Relaxed structures: Pnma Ru4Si3(010) on Pnnm Pd2B(101)

1 cell of Ru4Si3(010) on 3 of Pd2B(101), with [100] along [010]; the film is strained by −0.8% and −0.9% in the plane and +1.2% along its normal. The learned potential PET-MAD placed the film on the substrate, for up to three pairs of terminations. DFT then relaxed up to 6 Å on each side of the interface, with the rest of the substrate held and the rest of the film rigid, and the same atoms of each slab alone.

The interface (30 B, 60 Pd, 48 Ru and 36 Si atoms), relaxed in r2SCAN+rVV10:
174
Lattice="5.1326 0 0 0 16.9559 0 0 0 38.4" pbc="T T F"
Pd 1.817 0.338 7.57
Pd 0.751 3.163 7.569
Pd 1.817 5.99 7.57
Pd 0.751 8.815 7.569
Pd 1.817 11.642 7.57
Pd 0.751 14.467 7.569
B 5.129 1.282 7.934
B 2.567 4.111 7.935
B 5.129 6.934 7.934
B 2.567 9.763 7.935
B 5.129 12.586 7.934
B 2.567 15.415 7.935
Pd 3.392 2.33 8.614
Pd 4.311 5.154 8.615
Pd 3.392 7.982 8.614
Pd 4.311 10.806 8.615
Pd 3.392 13.634 8.614
Pd 4.311 16.458 8.615
Pd 0.751 1.424 9.97
Pd 1.819 4.251 9.971
Pd 0.751 7.076 9.97
Pd 1.819 9.902 9.971
Pd 0.751 12.728 9.97
Pd 1.819 15.555 9.971
B 2.558 2.389 10.57
B 0.007 5.212 10.569
B 2.558 8.041 10.57
B 0.007 10.864 10.569
B 2.558 13.693 10.57
B 0.007 16.516 10.569
Pd 3.364 0.571 11.242
Pd 4.34 3.394 11.242
Pd 3.364 6.223 11.242
Pd 4.34 9.046 11.242
Pd 3.364 11.875 11.242
Pd 4.34 14.698 11.242
Pd 1.768 2.492 12.526
Pd 0.798 5.318 12.526
Pd 1.768 8.144 12.526
Pd 0.798 10.97 12.526
Pd 1.768 13.796 12.526
Pd 0.798 16.622 12.526
B 2.566 0.656 13.186
B 0 3.482 13.186
B 2.566 6.308 13.186
B 0 9.134 13.186
B 2.566 11.96 13.186
B 0 14.786 13.186
Pd 4.334 1.645 13.846
Pd 3.365 4.471 13.846
Pd 4.334 7.297 13.846
Pd 3.365 10.123 13.846
Pd 4.334 12.949 13.846
Pd 3.365 15.775 13.846
Pd 1.741 0.75 15.097
Pd 0.763 9.216 15.136
Pd 1.78 12.09 15.124
Pd 0.815 14.902 15.111
Pd 0.75 3.611 15.16
Pd 1.751 6.395 15.166
B 5.114 1.78 15.838
B 2.557 4.564 15.831
B 5.075 7.381 15.827
B 2.558 10.262 15.768
B 0.024 13.111 15.806
B 2.607 15.895 15.767
Pd 3.282 2.682 16.318
Pd 4.392 16.856 16.321
Pd 3.265 8.404 16.408
Pd 4.336 11.261 16.385
Pd 3.391 14.054 16.373
Pd 4.318 5.537 16.523
Pd 0.978 1.728 17.706
Pd 1.637 10.417 17.656
Pd 0.918 13.21 17.727
Pd 1.825 15.988 17.659
Pd 1.72 4.572 17.802
Pd 0.585 7.54 17.828
B 2.348 8.662 18.402
B 0.003 11.518 18.427
Pd 4.432 3.64 18.648
Pd 4.59 15.279 18.632
Pd 3.452 1.01 18.678
B 4.963 5.707 18.722
Pd 2.997 6.737 18.721
Pd 3.302 12.485 18.707
Pd 4.225 9.645 18.795
B 2.356 2.925 18.993
B 2.628 14.689 19.111
B 0.481 0.259 19.198
Ru 1.158 1.96 20.536
Ru 1.944 9.043 20.453
Si 0.919 13.972 20.536
Ru 1.893 16.136 20.476
Ru 0.275 11.649 20.554
Si 0.4 4.333 20.672
Ru 2.804 4.328 20.688
Ru 4.754 6.589 20.679
Si 2.757 11.452 20.721
Si 3.651 1.985 20.784
Si 2.024 6.662 20.897
Ru 3.659 14.024 20.88
Ru 4.479 16.693 20.896
Si 4.511 9.029 20.963
Ru 4.631 3.173 22.64
Si 1.216 10.396 22.584
Ru 2.822 0.919 22.735
Si 1.975 3.17 22.696
Si 3.842 5.489 22.693
Ru 3.759 10.425 22.693
Ru 1.986 12.656 22.7
Si 4.6 12.735 22.717
Ru 0.429 15.017 22.701
Si 0.458 0.605 22.793
Ru 1.218 5.47 22.807
Ru 3.016 7.701 22.759
Ru 0.462 8.19 22.83
Si 3.026 15.38 22.758
Si 3.675 1.934 24.738
Ru 1.095 1.959 24.739
Ru 2.906 4.213 24.738
Ru 2.038 9.414 24.727
Si 1.119 13.931 24.748
Ru 3.706 13.968 24.686
Ru 4.513 16.659 24.727
Si 0.343 4.268 24.791
Ru 4.575 6.524 24.76
Si 1.872 6.873 24.779
Si 4.447 9.064 24.786
Ru 0.261 11.629 24.766
Si 2.892 11.663 24.763
Ru 1.946 16.178 24.788
Si 0.474 0.595 26.741
Si 3.039 15.308 26.742
Ru 2.886 0.898 26.767
Ru 4.626 3.141 26.785
Si 2.006 3.155 26.763
Ru 1.181 5.49 26.77
Si 3.806 5.463 26.767
Ru 2.951 7.694 26.767
Ru 0.385 8.212 26.766
Si 1.237 10.441 26.767
Ru 3.744 10.413 26.77
Si 4.57 12.748 26.765
Ru 2.057 12.762 26.788
Ru 0.316 15.007 26.768
Ru 1.933 16.171 28.7
Ru 4.5 16.686 28.7
Ru 1.182 1.931 28.793
Si 0.332 4.276 28.839
Ru 2.874 4.28 28.756
Ru 4.581 6.57 28.797
Si 1.905 6.758 28.765
Si 4.465 9.139 28.764
Ru 2.011 9.335 28.796
Ru 0.302 11.623 28.757
Si 2.895 11.625 28.841
Ru 3.744 13.971 28.795
Si 3.624 1.928 28.878
Si 1.056 13.972 28.879
Si 0.308 0.753 30.721
Ru 1.239 5.46 30.742
Ru 2.936 7.727 30.693
Ru 0.373 8.175 30.691
Ru 3.811 10.436 30.742
Si 2.879 15.15 30.726
Ru 2.847 0.652 30.827
Si 2.019 3.077 30.844
Ru 4.554 3.094 30.769
Ru 1.987 12.804 30.77
Si 4.576 12.833 30.847
Ru 0.288 15.251 30.826
Si 3.886 5.522 30.877
Si 1.327 10.376 30.879

The strained slab of Pnma Ru4Si3(010) alone (48 Ru and 36 Si atoms), relaxed in r2SCAN+rVV10:
84
Lattice="5.1326 0 0 0 16.9559 0 0 0 24" pbc="T T F"
Si 3.569 1.871 6.863
Si 0.331 4.363 6.918
Si 2.896 11.547 6.919
Si 1.002 14.038 6.863
Ru 1.089 1.964 7.021
Ru 2.907 4.322 6.98
Si 2.037 6.688 7.024
Ru 4.62 6.72 6.971
Ru 2.054 9.189 6.971
Si 4.604 9.221 7.024
Ru 0.341 11.588 6.98
Ru 3.655 13.946 7.022
Ru 1.933 16.247 7.087
Ru 4.5 16.618 7.086
Si 1.998 3.163 8.925
Si 3.807 5.492 8.906
Si 1.24 10.418 8.905
Si 4.564 12.746 8.925
Si 0.458 0.65 8.992
Ru 2.907 0.894 8.976
Ru 4.597 3.179 9.015
Ru 1.187 5.496 8.977
Ru 2.965 7.733 9.047
Ru 0.399 8.177 9.046
Ru 3.753 10.414 8.977
Ru 2.03 12.73 9.015
Ru 0.34 15.014 8.976
Si 3.024 15.259 8.992
Ru 1.143 1.932 10.978
Si 3.692 1.974 11.002
Si 0.349 4.264 11.005
Ru 2.841 4.271 10.999
Ru 4.588 6.513 10.986
Si 1.882 6.842 11.019
Si 4.447 9.068 11.018
Ru 2.021 9.397 10.986
Ru 0.273 11.639 11
Si 2.913 11.646 11.006
Si 1.124 13.936 11.003
Ru 3.708 13.976 10.979
Ru 1.965 16.185 10.987
Ru 4.531 16.68 10.986
Si 0.474 0.598 12.983
Ru 2.886 0.901 13.009
Ru 4.627 3.144 13.028
Si 2.006 3.158 13.005
Ru 1.182 5.494 13.012
Si 3.806 5.467 13.009
Ru 2.952 7.697 13.009
Ru 0.385 8.216 13.008
Si 1.237 10.444 13.009
Ru 3.744 10.416 13.012
Ru 2.057 12.766 13.03
Si 4.571 12.751 13.007
Ru 0.317 15.01 13.01
Si 3.039 15.311 12.984
Ru 1.934 16.174 14.942
Ru 4.5 16.689 14.942
Ru 1.182 1.935 15.035
Ru 2.875 4.283 14.998
Ru 4.582 6.573 15.039
Si 1.906 6.761 15.007
Si 4.466 9.142 15.006
Ru 2.011 9.338 15.038
Ru 0.302 11.626 14.999
Ru 3.745 13.975 15.037
Si 3.624 1.932 15.12
Si 0.332 4.279 15.081
Si 2.896 11.629 15.084
Si 1.056 13.976 15.121
Ru 2.937 7.73 16.935
Ru 0.373 8.178 16.933
Si 0.308 0.756 16.963
Ru 4.555 3.098 17.011
Ru 1.239 5.463 16.984
Ru 3.812 10.439 16.985
Ru 1.987 12.807 17.012
Si 2.88 15.153 16.968
Ru 2.848 0.655 17.069
Si 2.02 3.08 17.086
Si 3.887 5.526 17.119
Si 1.328 10.38 17.121
Si 4.577 12.836 17.089
Ru 0.289 15.254 17.068
